Relaxed surfaces of Ag2TeO4 (C2/c)

Miller indices refer to the conventional cell with roughly a = 9.0 Å, b = 9.3 Å, c = 13.7 Å, beta = 90.9°. A slab's termination, or an adsorbate's site, needn't be the most stable one. Unless it was free, the lattice is the bulk crystal's, which may come from another functional.

A (10-2) slab (48 Ag, 96 O and 24 Te atoms), relaxed in r2SCAN with the first 64 atoms held:
168
Lattice="9.2939 0 0 0 22.4468 0 0 0 25.1901" pbc="T T F"
O 3.602 9.151 10.855
O 5.692 20.374 10.855
Ag 4.088 3.186 11.072
Ag 5.206 14.409 11.072
Ag 1.373 0.962 11.208
Te 7.371 1.779 11.21
Ag 0.376 5.066 11.221
Ag 6.686 5.066 11.221
Te 7.371 8.353 11.232
Ag 1.373 9.169 11.234
Te 4.647 10.678 11.221
Ag 7.92 12.186 11.208
Te 1.922 13.002 11.21
Ag 2.608 16.289 11.221
Ag 8.918 16.289 11.221
Te 1.922 19.576 11.232
Ag 7.92 20.393 11.234
Te 4.647 21.901 11.221
Ag 4.088 6.946 11.37
Ag 5.206 18.169 11.37
O 3.602 0.981 11.587
O 5.692 12.205 11.587
O 6.086 9.587 12.045
O 3.208 20.811 12.045
O 8.591 3.031 12.122
O 0.703 14.254 12.122
O 6.634 6.952 12.246
O 2.66 18.176 12.246
O 8.732 8.844 12.412
O 0.562 20.067 12.412
O 7.857 0.35 12.494
O 1.437 11.573 12.494
O 6.084 2.118 12.697
O 3.21 13.341 12.697
O 4.085 4.847 12.779
O 5.209 16.07 12.779
O 1.987 6.738 12.944
O 7.307 17.962 12.944
O 1.439 4.104 13.145
O 3.944 10.66 13.068
O 7.855 15.327 13.145
O 5.35 21.883 13.068
O 1.045 1.486 13.603
O 8.249 12.71 13.603
Ag 8.735 6.745 13.82
Ag 0.559 17.968 13.82
Te 6.569 0.689 13.981
Ag 3.273 1.505 13.982
Te 0 3.013 13.969
Ag 6.02 4.522 13.956
Te 2.725 5.338 13.958
Ag 2.039 8.625 13.969
Ag 5.023 8.625 13.969
Te 2.725 11.912 13.981
Ag 6.02 12.729 13.982
Te 0 14.237 13.969
Ag 3.273 15.745 13.956
Te 6.569 16.561 13.958
Ag 4.271 19.848 13.969
Ag 7.255 19.848 13.969
Ag 8.735 10.505 14.118
Ag 0.559 21.728 14.118
O 8.249 4.54 14.335
O 1.045 15.764 14.335
O 3 6.142 7.093
O 6.294 17.365 7.093
O 5.231 8.923 7.272
O 4.063 20.147 7.272
O 7.519 10.697 7.512
O 1.775 21.92 7.512
O 7.808 8.033 7.723
O 1.486 19.256 7.723
O 4.471 3.795 7.751
Ag 6.325 4.914 7.837
O 8.423 5.491 7.751
O 4.823 15.019 7.751
Ag 2.969 16.137 7.837
O 0.87 16.714 7.751
Ag 1.945 1.435 8.032
Ag 3.315 8.357 8.026
Ag 7.349 12.658 8.032
Ag 5.979 19.581 8.026
O 1.752 3.452 8.346
O 1.12 8.437 8.307
O 7.542 14.675 8.346
O 8.173 19.661 8.307
Te 2.99 4.851 8.356
Te 6.561 9.381 8.424
Te 6.304 16.075 8.356
Te 2.733 20.604 8.424
Te 9.238 7 8.492
Te 0.056 18.224 8.492
Ag 4.644 1.773 8.714
Ag 4.65 12.997 8.714
Ag 0.539 10.58 8.771
Ag 8.755 21.803 8.771
Ag 8.823 3.512 8.912
Ag 0.471 14.735 8.912
O 1.338 5.889 9.256
O 7.956 17.112 9.256
O 5.396 10.722 9.395
O 3.898 21.945 9.395
O 6.08 8.01 9.797
O 3.214 19.233 9.797
O 8.73 1.276 10.001
O 3.737 5.125 10.027
O 7.895 9.731 9.966
O 0.564 12.5 10.001
O 5.557 16.348 10.027
O 1.399 20.955 9.966
O 6.709 3.2 10.17
O 2.585 14.423 10.17
O 8.619 7.066 10.312
O 0.675 18.29 10.312
O 6.074 0.582 10.388
O 3.22 11.806 10.388
O 7.866 1.885 14.802
O 1.427 13.109 14.802
O 3.972 6.625 14.878
O 5.322 17.848 14.878
O 2.062 10.491 15.02
O 7.231 21.715 15.02
O 5.211 1.191 15.189
O 3.248 3.959 15.225
O 8.383 8.566 15.163
O 4.083 12.415 15.189
O 6.046 15.183 15.225
O 0.91 19.79 15.163
O 1.433 5.681 15.393
O 7.861 16.905 15.393
O 0.749 2.969 15.796
O 8.545 14.192 15.796
O 5.985 7.802 15.934
O 3.309 19.026 15.934
Ag 4.176 10.179 16.278
Ag 5.118 21.402 16.278
Ag 5.186 3.111 16.419
Ag 4.108 14.335 16.419
Ag 0.003 0.694 16.476
Ag 9.291 11.918 16.476
Te 4.591 6.691 16.698
Te 4.703 17.914 16.698
Te 1.914 4.31 16.766
Te 7.637 8.84 16.835
O 6.399 10.239 16.844
Te 7.38 15.533 16.766
Te 1.657 20.063 16.835
O 2.895 21.463 16.844
O 5.767 5.254 16.883
O 3.526 16.477 16.883
Ag 2.702 1.033 17.158
Ag 7.962 5.334 17.165
Ag 6.592 12.256 17.158
Ag 1.332 16.557 17.165
O 3.777 8.2 17.439
Ag 1.678 8.777 17.353
O 9.118 9.896 17.439
O 5.517 19.423 17.439
Ag 7.615 20.001 17.353
O 0.176 21.119 17.439
O 3.161 5.658 17.467
O 6.133 16.882 17.467
O 2.872 2.994 17.678
O 6.422 14.218 17.678
O 0.584 4.768 17.919
O 8.71 15.991 17.919
O 7.647 7.549 18.097
O 1.647 18.773 18.097

A (001) slab (12 Ag, 24 O and 6 Te atoms), relaxed in r2SCAN with the first 16 atoms held:
42
Lattice="6.4664 0 0 -0.2123 6.4629 0 0 0 28.1187" pbc="T T F"
Ag 3.041 5.118 11.562
O 5.759 1.338 11.948
Te 5.86 3.291 12.059
O 6.06 5.252 12.102
O 4.111 3.44 12.693
Ag 2.469 1.748 13.028
O 0.263 3.13 13.718
Ag 6.235 0.301 14.059
Ag 1.7 4.689 14.059
O 3.211 6.176 14.401
Ag 4.665 4.017 15.09
O 3.027 2.321 15.426
O 1.28 0.312 16.016
Te 3.234 0.577 16.059
O 5.183 0.742 16.171
Ag 1.315 3.334 16.557
Ag 5.793 5.949 7.498
O 5.958 3.648 7.588
O 2.202 3.12 8.485
Ag 3.609 4.709 8.798
O 0.284 1.346 9.097
Te 0.454 3.309 9.129
O 0.687 5.272 9.387
Ag 3.367 1.541 9.622
O 4.593 6.281 9.972
O 5.217 3.358 10.196
Te 0.106 0.095 10.635
O 1.094 3.202 11.039
O 1.848 0.412 11.274
O 6.047 4.713 16.828
O 3.102 5.34 17.091
Te 6.463 0.002 17.521
O 3.141 1.241 17.892
Ag 4.551 3.278 17.94
O 0.1 1.799 18.169
O 1.066 5.843 18.842
O 4.964 6.102 18.928
Te 2.996 5.995 19.014
Ag 1.681 2.686 19.424
O 3.166 4.259 19.673
Ag 5.167 1.789 20.208
O 3.18 0.665 20.474

A (112) slab (36 Ag, 72 O and 18 Te atoms), relaxed in r2SCAN with the first 48 atoms held:
126
Lattice="6.4664 0 0 0.2714 18.9579 0 0 0 28.4312" pbc="T T F"
O 5.618 6.31 11.61
Ag 0.521 2.132 11.688
O 3.332 1.479 11.878
O 3.772 11.903 11.877
O 1.486 7.072 12.145
Ag 6.583 11.25 12.066
O 0.996 4.375 12.395
Ag 2.817 9.505 12.402
Ag 5.499 16.915 12.446
O 6.57 14.686 12.501
Te 6.208 7.739 12.85
Ag 2.15 18.448 12.964
O 3.689 14.41 13.056
Ag 4.843 0.7 13.19
O 4.459 8.095 13.395
O 1.628 12.658 13.425
O 4.932 4.204 13.553
Te 3.582 12.506 13.647
Ag 3.389 6.118 13.828
O 5.531 12.473 13.843
O 0.611 9.05 13.877
O 3.787 17.034 13.96
O 0.483 2.505 14.133
Te 0.212 4.461 14.216
Te 0.348 13.94 14.216
O 6.409 6.416 14.299
O 3.376 10.845 14.471
Ag 3.502 2.803 14.603
O 1.632 15.406 14.588
O 6.551 18.829 14.554
Te 3.581 15.373 14.785
O 1.96 4.717 14.879
O 2.432 0.827 15.036
O 5.534 15.221 15.006
Ag 2.048 8.222 15.242
O 3.474 13.469 15.375
Ag 5.013 9.431 15.467
Te 0.683 1.182 15.581
O 0.593 13.193 15.931
O 5.895 4.546 16.036
Ag 1.663 10.964 15.985
Ag 4.346 18.374 16.03
O 5.406 1.85 16.287
Ag 0.58 16.629 16.365
O 3.559 7.442 16.554
O 3.391 15.976 16.554
Ag 6.371 6.789 16.743
O 1.273 2.611 16.821
Ag 5.008 1.416 7.449
O 3.82 15.781 7.487
O 4.701 11.294 7.6
O 0.707 9.46 7.737
Te 0.175 11.574 7.785
O 0.276 0.172 7.896
Ag 3.747 13.543 7.961
O 2.194 11.812 8.396
O 3.844 18.643 8.432
O 6.194 13.32 8.542
Ag 0.947 2.501 8.581
Ag 1.089 14.889 8.671
Ag 3.467 10.254 8.779
O 1.853 16.945 8.913
O 3.34 2.249 9.033
Te 3.824 16.736 9.042
O 4.885 8.711 9.087
O 5.766 16.852 9.126
Ag 4.822 3.661 9.365
O 0.623 7.076 9.437
Te 0.294 9.005 9.515
Te 0.549 18.259 9.555
O 0.225 4.412 9.696
O 6.409 10.938 9.681
Ag 3.805 7.098 9.929
O 1.546 0.727 10.13
Te 3.484 0.688 10.145
O 2.13 9.275 10.114
O 3.73 15.278 10.219
O 5.431 0.717 10.259
O 2.659 5.341 10.399
Ag 2.167 12.683 10.464
Ag 5.429 13.594 10.707
Te 0.885 5.731 10.836
O 3.728 17.833 10.796
O 0.748 17.6 11.303
O 6.148 9.026 11.407
Ag 1.912 15.294 11.44
Ag 3.483 3.824 11.85
Ag 3.408 5.097 16.581
Ag 5.251 12.585 16.991
O 1.015 18.853 17.024
O 6.414 10.279 17.129
Te 6.006 3.19 17.595
O 3.434 10.046 17.635
Ag 1.734 14.285 17.724
O 4.233 3.58 18.032
Ag 4.996 15.196 17.967
O 1.46 8.204 18.172
O 3.433 12.601 18.212
Te 3.407 8.233 18.286
O 5.345 8.194 18.301
O 5.032 18.604 18.317
Ag 3.086 1.823 18.502
O 0.199 4.509 18.735
O 0.754 16.941 18.75
Te 0.147 9.62 18.876
Te 0.402 18.874 18.917
O 6.268 1.845 18.995
Ag 2.069 5.26 19.066
O 2.006 0.21 19.344
O 1.397 11.027 19.305
O 3.552 6.672 19.398
Te 3.338 11.143 19.389
O 5.31 10.934 19.518
Ag 3.695 17.625 19.653
Ag 6.074 12.99 19.76
Ag 5.944 6.42 19.851
O 0.969 14.559 19.889
O 3.318 9.236 19.999
O 4.969 16.067 20.036
O 0.148 8.749 20.535
Ag 3.415 14.336 20.47
Te 0.521 16.305 20.647
O 6.455 18.419 20.694
O 2.462 16.585 20.831
O 3.342 12.098 20.945
Ag 1.883 7.505 20.982

A (110) slab (24 Ag, 48 O and 12 Te atoms), relaxed in r2SCAN with the first 30 atoms held:
84
Lattice="6.4664 0 0 -0.1532 13.7196 0 0 0 28.1753" pbc="T T F"
O 3.261 7.381 11.693
O 5.895 1.378 11.797
O 0.329 12.307 11.796
Ag 3.349 12.846 11.937
Ag 2.604 2.454 12.22
O 0.381 7.558 12.287
Ag 4.69 10.343 12.337
O 3.163 4.845 12.82
Ag 1.725 9.305 12.997
O 0.399 3.127 13.609
O 2.279 11.695 13.602
O 1.273 0.498 13.691
Ag 5.074 7.83 13.663
Te 5.995 1.467 13.752
Ag 1.451 5.964 13.847
Te 0.53 12.327 13.758
O 5.252 13.296 13.819
O 4.246 2.099 13.908
O 6.126 10.667 13.9
Ag 4.801 4.49 14.513
O 3.362 8.95 14.689
Ag 1.836 3.451 15.172
O 6.145 6.237 15.222
Ag 3.921 11.34 15.29
Ag 3.177 0.948 15.573
O 6.196 1.487 15.713
O 0.631 12.416 15.712
O 3.264 6.413 15.817
O 1.207 8.187 16.259
Te 3.156 8.296 16.425
Ag 5.273 7.87 7.612
O 3.665 9.315 8.38
O 6.376 6.402 8.773
O 0.668 12.49 9.119
O 0.013 1.524 9.227
Ag 4.478 11.309 9.192
O 3.438 6.596 9.342
Ag 1.632 2.901 9.426
Ag 4.166 1.696 9.824
O 1.409 8.379 9.848
Ag 0.759 10.499 9.81
Te 3.36 8.425 10.009
O 3.454 3.916 10.071
O 4.742 13.251 10.186
Te 0.319 0.032 10.392
O 5.297 8.488 10.355
Te 0.114 6.981 10.503
O 1.378 5.489 10.838
O 2.074 0.647 10.856
Te 3.321 5.527 11.037
O 3.1 10.024 10.996
Ag 6.132 3.579 11.229
O 5.266 5.643 11.241
O 3.311 3.77 16.725
O 5.125 8.328 16.703
Ag 0.084 10.333 16.663
O 4.575 13.136 16.791
Te 0.041 0.008 17.039
Ag 5.859 3.435 16.954
Te -0.075 6.857 16.982
O 1.796 0.664 17.239
O 1.19 5.345 17.224
O 3.032 9.948 17.299
Te 3.118 5.447 17.549
O 5.081 5.521 17.696
O 3.034 7.337 18.13
O 5.855 1.452 18.285
O 0.166 12.358 18.393
Ag 3.433 12.478 18.574
O 0.209 7.356 18.768
Ag 4.6 10.001 18.812
Ag 2.719 1.432 18.99
Ag 1.35 9.232 19.136
O 2.86 4.954 19.334
Ag 0.626 5.289 19.806
O 2.14 11.262 19.808
Te 5.845 1.423 20.216
O 6.041 10.408 20.249
Ag 4.634 4.288 20.264
O 1.115 0.756 20.448
O 4.088 2.11 20.419
Te 0.486 12.051 20.384
O 5.047 13.375 20.408
O 0.002 3.2 20.583

A (001) slab (48 Ag, 96 O and 24 Te atoms), relaxed in r2SCAN with the first 68 atoms held:
168
Lattice="9.2939 0 0 0 17.987 0 0 0 28.4605" pbc="T T F"
O 3.602 2.954 11.615
O 8.249 7.451 11.615
O 3.602 11.948 11.615
O 8.249 16.444 11.615
Ag 1.373 3.201 11.903
Ag 6.02 7.698 11.903
Ag 1.373 12.194 11.903
Ag 6.02 16.691 11.903
O 6.086 4.027 12.29
O 1.439 8.524 12.29
O 6.086 13.021 12.29
O 1.439 17.517 12.29
O 8.591 1.005 12.444
Te 7.371 2.554 12.401
O 3.944 5.501 12.444
Te 2.725 7.05 12.401
O 8.591 9.998 12.444
Te 7.371 11.547 12.401
O 3.944 14.495 12.444
Te 2.725 16.044 12.401
O 8.732 3.663 13.035
O 4.085 8.16 13.035
O 8.732 12.656 13.035
O 4.085 17.153 13.035
Ag 4.088 1.524 13.37
Ag 8.735 6.021 13.37
Ag 4.088 10.518 13.37
Ag 8.735 15.014 13.37
O 6.634 2.065 14.059
O 1.987 6.561 14.059
O 6.634 11.058 14.059
O 1.987 15.555 14.059
Ag 2.039 4.442 14.401
Ag 5.023 4.442 14.401
Ag 0.376 8.938 14.401
Ag 6.686 8.938 14.401
Ag 2.039 13.435 14.401
Ag 5.023 13.435 14.401
Ag 0.376 17.932 14.401
Ag 6.686 17.932 14.401
O 1.987 2.322 14.743
O 6.634 6.819 14.743
O 1.987 11.316 14.743
O 6.634 15.812 14.743
Ag 8.735 2.863 15.432
Ag 4.088 7.359 15.432
Ag 8.735 11.856 15.432
Ag 4.088 16.353 15.432
O 4.085 0.724 15.768
O 8.732 5.22 15.768
O 4.085 9.717 15.768
O 8.732 14.214 15.768
Te 2.725 1.833 16.401
O 3.944 3.382 16.358
Te 7.371 6.33 16.401
O 8.591 7.879 16.358
Te 2.725 10.826 16.401
O 3.944 12.376 16.358
Te 7.371 15.323 16.401
O 8.591 16.872 16.358
O 1.439 0.36 16.512
O 6.086 4.856 16.512
O 1.439 9.353 16.512
O 6.086 13.85 16.512
Ag 6.02 1.186 16.899
Ag 1.373 5.683 16.899
Ag 6.02 10.179 16.899
Ag 1.373 14.676 16.899
O 6.747 15.333 6.849
O 1.978 1.676 7.002
Ag 2.508 17.754 7.437
Ag 7.136 13.397 7.476
Ag 0.057 1.119 7.683
Ag 4.698 14.577 7.776
Ag 8.539 16.077 7.824
O 7.297 2.198 7.867
O 2.856 6.843 7.949
O 2.695 15.709 7.884
Ag 5.946 16.976 7.868
O 7.463 11.389 7.964
Ag 8.741 3.744 8.115
Ag 2.485 3.136 8.364
Ag 5 7.421 8.714
O 0.573 5.262 8.931
O 5.254 9.644 8.889
Ag 0.481 11.889 8.91
O 0.563 14.131 8.898
O 5.204 0.611 8.964
Te 6.56 1.771 9.544
O 5.339 3.26 9.5
Te 1.991 6.366 9.472
O 0.738 7.839 9.509
Te 6.609 10.754 9.505
O 5.365 12.279 9.51
Te 1.958 15.203 9.541
O 0.701 16.739 9.478
O 7.88 0.291 9.646
O 3.223 13.74 9.63
O 3.192 4.754 9.664
O 7.898 9.309 9.668
Ag 3.231 0.935 9.982
Ag 7.922 5.7 10.025
Ag 3.31 10.008 9.966
Ag 7.863 14.472 10.086
O 1.064 1.312 10.34
O 5.709 5.821 10.312
O 5.673 14.831 10.338
O 1.131 10.338 10.386
O 7.858 2.922 10.521
O 3.199 16.411 10.519
O 3.27 7.46 10.563
O 7.873 11.947 10.554
Te 0.012 8.899 10.945
Te 4.65 4.384 10.95
Te 4.662 13.37 10.964
Te 9.292 17.888 10.972
O 6.095 1.374 11.433
O 1.474 5.917 11.376
O 6.101 10.393 11.416
O 1.442 14.861 11.425
O 8.211 1.488 17.14
O 8.227 10.463 17.12
O 3.598 5.948 17.156
O 3.547 14.926 17.224
O 6.104 7.475 17.437
O 1.453 11.957 17.41
O 6.11 16.435 17.443
O 1.509 2.972 17.467
Te 9.264 9.046 17.805
Te 9.255 0.047 17.85
Te 4.646 4.523 17.872
Te 4.637 13.496 17.873
O 3.287 1.364 18.228
O 7.932 14.89 18.234
O 7.919 5.947 18.25
Ag 3.472 7.95 18.314
O 3.212 10.394 18.286
O 5.799 12.076 18.399
O 1.128 16.603 18.439
O 5.812 3.123 18.457
O 1.092 7.679 18.514
Ag 8.005 12.469 18.671
Ag 3.245 17.013 18.723
Ag 7.935 3.446 18.816
O 3.285 4.149 19.136
O 7.804 8.684 19.053
O 7.849 17.644 19.084
O 3.246 13.009 19.177
O 0.674 1.108 19.263
O 5.412 5.625 19.323
Te 6.67 7.073 19.347
O 0.609 10.14 19.293
Te 1.943 11.591 19.335
O 5.313 14.558 19.29
Te 1.956 2.604 19.402
Te 6.576 16.094 19.375
Ag 5.448 1.346 19.567
Ag 0.772 5.865 19.64
Ag 5.739 10.361 19.643
Ag 0.838 14.832 19.566
O 0.5 3.781 19.828
O 5.09 17.267 19.785
O 0.594 12.754 19.923
O 5.345 8.232 20.046
O 7.65 6.698 20.86
Ag 0.082 8.278 20.928
Ag 3.541 9.137 20.864
O 2.514 10.955 20.981
